Relaxed crystal structures

YAlSe3 (R3m), relaxed in r2SCAN+rVV10:
{"group": "R3m", "cell": {"a": 3.997, "c": 28.615}, "sites": [["Y", "3a", 0, 0, 0], ["Al", "3a", 0, 0, 0.1907], ["Se", "3a", 0, 0, 0.2718], ["Se", "3a", 0, 0, 0.4909], ["Se", "3a", 0, 0, 0.7184]]}
